Relaxed point defects in Sb4Se3S3 (Pmc21)

Each is one defect in a periodic cell, named by the atoms that it adds and removes. Nearby atoms may have rearranged, and its site needn't be the most stable one. Unless it was free, the lattice is the bulk crystal's, which may come from another functional.

Ti in place of one Sb atom (S18Sb23Se18Ti, charge +1), loosely relaxed in r2SCAN+rVV10:
60
Lattice="0 11.4071 0 0 0 11.6107 11.7391 0 0" pbc="T T T"
Se 0.003 7.03 0.284
Se 3.933 7.038 0.278
Se 7.819 7.03 0.279
S 2.007 2.254 1.03
S 5.91 2.259 1
S 9.823 2.253 1.045
Sb 1.974 9.025 1.342
Sb 5.887 9.008 1.344
Sb 9.806 9.021 1.344
Se 0.012 10.849 2.122
Se 7.84 10.848 2.121
Se 3.921 10.854 2.103
S 5.852 5.061 3.005
S 1.717 4.902 3.168
S 10.027 4.916 3.168
Sb 3.852 3.325 3.67
Sb 7.848 3.321 3.672
S 3.888 7.846 3.949
S 7.85 7.826 3.966
S 0.005 7.896 3.974
Ti 11.729 3.562 4.179
Se 1.748 1.628 4.649
Se 9.956 1.644 4.647
Se 5.876 1.44 4.693
Sb 5.866 6.508 5.031
Sb 1.939 6.639 5.078
Sb 9.804 6.622 5.08
Sb 3.892 10.325 5.613
Sb 7.812 10.334 5.634
Sb 11.709 10.345 5.674
Se 3.909 4.349 6.071
Se 7.807 4.36 6.069
Se 11.732 4.556 6.301
S 1.917 9.13 6.77
S 9.75 9.131 6.795
S 5.841 9.217 6.77
Sb 5.855 2.428 7.117
Sb 1.962 2.357 7.172
Sb 9.754 2.361 7.181
Se 3.876 0.544 7.788
Se 7.849 0.557 7.81
Se 11.729 0.536 7.868
S 1.964 6.32 8.835
S 5.872 6.326 8.767
S 9.774 6.317 8.841
Sb 3.9 8.048 9.493
Sb 7.83 8.04 9.494
Sb 11.734 8.03 9.498
S 3.872 3.506 9.732
S 7.828 3.5 9.739
S 11.721 3.496 9.828
Se 1.969 10.004 10.538
Se 9.788 10.004 10.544
Se 5.879 10.008 10.551
Sb 5.859 4.791 10.779
Sb 1.953 4.777 10.863
Sb 9.761 4.775 10.87
Sb 3.938 1.013 11.535
Sb 0.028 1.032 11.555
Sb 7.866 1.005 11.556

Ti in place of one Sb atom (S18Sb23Se18Ti, charge -1), loosely relaxed in r2SCAN+rVV10:
60
Lattice="0 11.4071 0 0 0 11.6107 11.7391 0 0" pbc="T T T"
Se 3.761 6.53 0.195
Se 0.213 6.595 0.222
Se 7.754 6.896 0.303
S 2.069 3.146 0.888
S 5.705 2.361 1.014
S 9.823 2.337 1.172
Sb 5.829 9.156 1.436
Sb 1.928 9.147 1.515
Sb 9.775 9.06 1.542
Se 7.811 10.785 2.061
Se 11.721 10.833 2.111
Se 3.822 10.914 2.126
S 5.882 5.136 3.108
S 9.814 5.15 3.15
S 1.958 5.201 3.217
Sb 3.95 3.423 3.63
Sb 7.861 3.347 3.708
Sb 0.03 3.406 3.718
S 7.858 7.847 4.107
S 3.943 7.869 4.13
S 0.043 7.871 4.174
Se 1.963 1.39 4.727
Se 5.881 1.432 4.71
Se 9.791 1.433 4.749
Sb 5.871 6.572 5.202
Sb 9.795 6.574 5.233
Sb 2.006 6.573 5.302
Sb 3.893 10.346 5.706
Sb 7.801 10.273 5.683
Sb 11.722 10.272 5.656
Se 7.832 4.343 6.106
Se 0.014 4.359 6.136
Se 3.92 4.354 6.1
S 1.929 9.222 6.894
S 5.836 9.162 6.887
S 9.738 9.163 6.89
Sb 5.848 2.354 7.145
Sb 1.955 2.323 7.151
Sb 9.776 2.329 7.203
Se 0.003 0.53 7.895
Se 3.927 0.537 7.909
Se 7.807 0.521 7.869
S 1.934 6.115 8.763
S 5.92 6.194 8.792
S 9.74 6.244 8.841
Sb 3.911 7.869 9.538
Sb 7.809 7.994 9.528
Sb 0.085 7.919 9.567
S 7.922 3.483 9.739
S 3.839 3.58 9.735
S 0.012 3.622 9.816
Se 5.761 9.822 10.542
Se 9.86 9.689 10.627
Se 1.979 9.758 10.586
Ti 2.043 4.831 10.746
Sb 5.885 4.794 10.921
Sb 8.376 1.33 11.014
Sb 11.312 1.409 11.002
Sb 9.807 4.958 10.954
Sb 3.745 1.594 11.481

Ti in place of one Sb atom (S18Sb23Se18Ti, charge -3), relaxed in r2SCAN+rVV10:
60
Lattice="0 11.4071 0 0 0 11.6107 11.7391 0 0" pbc="T T T"
Se 3.961 7.013 0.225
Se 7.802 7.046 0.282
Se 0.065 7.078 0.345
S 2.111 2.223 0.94
S 5.942 2.342 1.086
S 9.609 2.432 1.09
Sb 5.92 9.086 1.359
Sb 9.787 9.067 1.373
Sb 1.963 9.152 1.425
Se 3.967 10.923 2.102
Se 7.84 10.89 2.063
Se 11.664 10.891 2.106
S 5.945 5.135 2.976
S 1.577 4.907 3.139
S 9.94 4.882 3.239
Sb 7.765 3.369 3.646
Sb 3.572 3.254 3.783
S 3.863 7.798 3.929
S 7.952 7.777 3.918
S 11.629 7.796 3.954
Ti 0.043 3.56 4.275
Se 5.728 1.463 4.689
Se 1.674 1.699 4.713
Se 9.957 1.696 4.654
Sb 11.187 10.168 4.782
Sb 5.765 6.385 5.099
Sb 1.949 6.71 5.246
Sb 8.256 9.917 5.199
Sb 9.778 6.43 5.261
Sb 3.863 10.027 5.694
Se 7.742 4.348 6.116
Se 3.875 4.507 6.062
Se 0.038 4.637 6.372
S 2.03 8.827 6.833
S 9.674 8.875 6.929
S 5.717 9.031 6.873
Sb 5.835 2.252 7.131
Sb 9.741 2.28 7.224
Se 11.564 0.378 7.833
Se 7.829 0.549 7.754
Se 3.899 0.333 7.954
Sb 1.883 2.046 8.068
S 5.886 6.316 8.786
S 2.004 6.296 8.912
S 9.826 6.306 8.972
Sb 4.075 8.106 9.346
Sb 0.063 8.012 9.52
Sb 8.035 8.127 9.462
S 3.926 3.581 9.848
S 7.872 3.597 9.814
S 11.654 3.668 9.894
Se 5.906 9.962 10.528
Se 9.821 9.972 10.538
Sb 0.594 1.305 10.623
Se 2.017 10.014 10.591
Sb 5.876 4.996 10.893
Sb 2.08 4.963 11.021
Sb 9.696 4.756 11.143
Sb 4.062 1.169 11.511
Sb 7.885 1.305 11.466

Ti in place of one Sb atom (S18Sb23Se18Ti, charge -2, atomic moments summing to 0.8 μB), loosely relaxed in r2SCAN+rVV10:
60
Lattice="0 11.4071 0 0 0 11.6107 11.7391 0 0" pbc="T T T"
Se 3.786 6.586 0.207
Se 0.202 6.651 0.173
Se 7.766 6.942 0.322
S 2.052 3.03 0.949
S 5.727 2.359 1.078
S 9.817 2.344 1.183
Sb 5.848 9.162 1.437
Sb 1.933 9.146 1.496
Sb 9.767 9.066 1.542
Se 7.822 10.816 2.089
Se 3.827 10.905 2.137
Se 11.729 10.852 2.109
S 5.882 5.146 3.101
S 9.814 5.149 3.139
S 1.961 5.213 3.18
Sb 3.947 3.421 3.594
Sb 7.864 3.342 3.708
Sb 0.062 3.413 3.707
S 7.858 7.836 4.131
S 0.038 7.856 4.19
S 3.941 7.85 4.153
Se 1.969 1.412 4.729
Se 5.87 1.437 4.709
Se 9.798 1.44 4.735
Sb 5.868 6.53 5.221
Sb 9.804 6.542 5.238
Sb 2.006 6.517 5.318
Sb 7.804 10.237 5.643
Sb 11.717 10.244 5.636
Sb 3.897 10.3 5.677
Se 7.835 4.337 6.103
Se 0.007 4.359 6.138
Se 3.93 4.355 6.094
S 1.927 9.217 6.889
S 5.839 9.165 6.883
S 9.739 9.173 6.891
Sb 1.956 2.33 7.166
Sb 5.854 2.344 7.164
Sb 9.76 2.31 7.208
Se 0.003 0.528 7.879
Se 3.923 0.535 7.873
Se 7.803 0.505 7.858
S 1.938 6.189 8.761
S 5.923 6.194 8.816
S 9.731 6.264 8.816
Sb 3.886 7.834 9.52
Sb 0.089 7.931 9.488
Sb 7.792 8.033 9.569
S 7.91 3.475 9.719
S 3.894 3.551 9.742
S 11.719 3.602 9.799
Se 9.848 9.727 10.646
Se 1.964 9.76 10.575
Se 5.786 9.857 10.564
Ti 1.982 4.817 10.821
Sb 5.843 4.754 10.938
Sb 9.823 4.997 10.931
Sb 8.38 1.35 10.991
Sb 11.296 1.421 11.013
Sb 3.782 1.617 11.49

Ti in place of one Sb atom (S18Sb23Se18Ti, atomic moments summing to 0.8 μB), loosely relaxed in r2SCAN+rVV10:
60
Lattice="0 11.4071 0 0 0 11.6107 11.7391 0 0" pbc="T T T"
Se 0.151 6.626 0.23
Se 3.769 6.693 0.18
Se 7.83 7.08 0.33
S 1.992 2.661 0.858
S 5.899 2.211 1.058
S 9.762 2.179 1.064
Sb 5.849 9.116 1.369
Sb 1.957 9.177 1.428
Sb 9.758 9.153 1.386
Se 7.798 10.846 2.077
Se 0.062 10.969 2.08
Se 3.843 10.957 2.058
S 1.976 5.12 3.106
S 5.881 5.099 3.062
S 9.801 5.09 3.066
Sb 0.012 3.372 3.724
Sb 3.918 3.392 3.714
Sb 7.841 3.353 3.719
S 0.036 7.883 4.042
S 3.947 7.886 4.044
S 7.869 7.872 4.013
Se 1.965 1.42 4.785
Se 5.88 1.408 4.76
Se 9.799 1.43 4.771
Sb 5.895 6.602 5.101
Sb 9.81 6.599 5.106
Sb 1.978 6.606 5.151
Sb 7.82 10.336 5.725
Sb 3.902 10.362 5.738
Sb 11.724 10.362 5.754
Se 7.832 4.349 6.108
Se 0.009 4.357 6.122
Se 3.926 4.362 6.122
S 9.759 9.142 6.872
S 1.929 9.178 6.88
S 5.849 9.156 6.865
Sb 1.955 2.386 7.203
Sb 5.88 2.376 7.184
Sb 9.77 2.388 7.206
Se 7.833 0.534 7.897
Se 3.919 0.56 7.922
Se 11.735 0.564 7.932
S 1.965 6.161 8.791
S 9.719 6.222 8.842
S 5.929 6.276 8.832
Sb 0.079 7.807 9.506
Sb 3.829 7.906 9.462
Sb 7.84 8.115 9.549
S 7.807 3.414 9.813
S 11.719 3.522 9.911
S 3.893 3.575 9.876
Se 1.936 9.841 10.533
Se 5.795 9.937 10.527
Se 9.874 9.963 10.551
Ti 1.941 4.785 10.862
Sb 9.783 4.832 10.92
Sb 5.848 4.91 10.905
Sb 7.82 1.209 11.342
Sb 3.908 1.331 11.411
Sb 11.728 1.257 11.427
